Relaxed surfaces of Ti2NbPd (Fm-3m)

Miller indices refer to the conventional cell with roughly a = 6.4 Å. A slab's termination, or an adsorbate's site, needn't be the most stable one. Unless it was free, the lattice is the bulk crystal's, which may come from another functional.

A (110) slab (4 Nb, 4 Pd and 8 Ti atoms), relaxed in RPBE:
16
Lattice="4.5491 0 0 0 6.4335 0 0 0 21.6037" pbc="T T F"
Nb 0 0 7.368
Pd 0 3.217 7.446
Ti 2.275 1.59 7.492
Ti 2.275 4.843 7.492
Ti 0 1.603 9.626
Nb 2.275 3.217 9.623
Ti 0 4.831 9.626
Pd 2.275 0 9.674
Pd 0 3.217 11.93
Nb 0 0 11.981
Ti 2.275 1.614 11.978
Ti 2.275 4.819 11.978
Ti 0 1.626 14.112
Ti 0 4.807 14.112
Pd 2.275 0 14.158
Nb 2.275 3.217 14.236

A (110) slab with H added as an adsorbate (1 H, 8 Nb, 8 Pd and 16 Ti atoms), relaxed in RPBE with the first 16 atoms held:
33
Lattice="4.5491 6.4335 0 -4.5491 6.4335 0 0 0 21.6037" pbc="T T F"
Nb 0 0 6.118
Nb 0 6.433 6.118
Pd 0 3.217 6.196
Ti -2.275 4.843 6.242
Ti 2.275 4.843 6.242
Ti -2.275 8.024 6.242
Ti 2.275 8.024 6.242
Pd 0 9.65 6.196
Ti 0 1.603 8.376
Nb -2.275 3.217 8.373
Nb 2.275 3.217 8.373
Ti 0 4.831 8.376
Pd -2.275 6.433 8.424
Pd 2.275 6.433 8.424
Ti 0 8.036 8.376
Ti 0 11.264 8.376
Pd -0.01 3.217 10.687
Ti -2.273 4.819 10.729
Ti 2.261 4.815 10.731
Nb -0.004 6.445 10.726
Ti 2.276 8.048 10.729
Ti -2.288 8.052 10.731
Pd 0.001 9.65 10.683
Nb -0.004 12.855 10.726
Ti 0.014 8.022 12.839
Ti 0.014 11.279 12.839
Ti -0.014 1.667 12.923
Ti -0.014 4.766 12.923
Pd -2.269 6.433 12.9
Pd 2.28 6.433 12.9
Nb 2.254 3.217 12.962
Nb 2.234 9.65 12.987
H 0.554 3.217 14.07

A (110) slab with H added as an adsorbate (1 H, 8 Nb, 8 Pd and 16 Ti atoms), relaxed in RPBE with the first 16 atoms held:
33
Lattice="4.5491 6.4335 0 -4.5491 6.4335 0 0 0 21.6037" pbc="T T F"
Nb 0 0 6.118
Nb 0 6.433 6.118
Pd 0 3.217 6.196
Ti -2.275 4.843 6.242
Ti 2.275 4.843 6.242
Ti -2.275 8.024 6.242
Ti 2.275 8.024 6.242
Pd 0 9.65 6.196
Ti 0 1.603 8.376
Nb -2.275 3.217 8.373
Nb 2.275 3.217 8.373
Ti 0 4.831 8.376
Pd -2.275 6.433 8.424
Pd 2.275 6.433 8.424
Ti 0 8.036 8.376
Ti 0 11.264 8.376
Pd 0 3.217 10.677
Ti -2.266 4.814 10.734
Ti 2.266 4.814 10.734
Nb 0 6.459 10.719
Ti -2.283 8.053 10.734
Ti 2.283 8.053 10.734
Pd 0 9.65 10.696
Nb 0 12.841 10.719
Ti 0 1.628 12.887
Ti 0 4.805 12.887
Pd -2.275 6.433 12.899
Pd 2.275 6.433 12.899
Ti 0 8.043 12.851
Ti 0 11.258 12.851
Nb -2.236 3.217 12.994
Nb 2.236 3.217 12.994
H 0 3.217 14.052

A (110) slab with S added as an adsorbate (8 Nb, 8 Pd, 1 S and 16 Ti atoms), relaxed in RPBE with the first 16 atoms held:
33
Lattice="4.5491 6.4335 0 -4.5491 6.4335 0 0 0 21.6037" pbc="T T F"
Nb 0 0 6.118
Nb 0 6.433 6.118
Pd 0 3.217 6.196
Ti -2.275 4.843 6.242
Ti 2.275 4.843 6.242
Ti -2.275 8.024 6.242
Ti 2.275 8.024 6.242
Pd 0 9.65 6.196
Ti 0 1.603 8.376
Nb -2.275 3.217 8.373
Nb 2.275 3.217 8.373
Ti 0 4.831 8.376
Pd -2.275 6.433 8.424
Pd 2.275 6.433 8.424
Ti 0 8.036 8.376
Ti 0 11.264 8.376
Pd 0 3.217 10.724
Ti -2.269 4.814 10.71
Ti 2.269 4.814 10.71
Nb 0 6.471 10.693
Ti -2.28 8.053 10.71
Ti 2.28 8.053 10.71
Pd 0 9.65 10.739
Nb 0 12.83 10.693
Ti -0.001 1.564 12.939
Ti -0.001 4.869 12.939
Pd -2.275 6.434 12.85
Pd 2.274 6.433 12.85
Ti 0.001 8.046 12.863
Ti 0.001 11.255 12.863
Nb -2.185 3.217 13.07
Nb 2.184 3.217 13.07
S 0.001 3.217 14.683

A (110) slab with S added as an adsorbate (8 Nb, 8 Pd, 1 S and 16 Ti atoms), relaxed in RPBE with the first 16 atoms held:
33
Lattice="4.5491 6.4335 0 -4.5491 6.4335 0 0 0 21.6037" pbc="T T F"
Nb 0 0 6.118
Nb 0 6.433 6.118
Pd 0 3.217 6.196
Ti -2.275 4.843 6.242
Ti 2.275 4.843 6.242
Ti -2.275 8.024 6.242
Ti 2.275 8.024 6.242
Pd 0 9.65 6.196
Ti 0 1.603 8.376
Nb -2.275 3.217 8.373
Nb 2.275 3.217 8.373
Ti 0 4.831 8.376
Pd -2.275 6.433 8.424
Pd 2.275 6.433 8.424
Ti 0 8.036 8.376
Ti 0 11.264 8.376
Ti 2.274 7.992 10.645
Pd -0.012 3.22 10.709
Ti -2.274 4.828 10.699
Nb -4.528 6.426 10.737
Nb -0.022 6.428 10.738
Ti -2.274 8.08 10.676
Pd 0.013 9.653 10.709
Ti 2.275 4.807 10.773
Ti 0.015 1.619 12.84
Ti -0.02 8.053 12.843
Pd 2.272 6.416 12.876
Pd -2.278 6.561 12.913
Nb 2.276 3.226 13.011
Ti -0.086 4.787 12.998
Nb 2.274 9.538 12.973
Ti 0.084 11.222 12.994
S -2.253 4.846 14.618
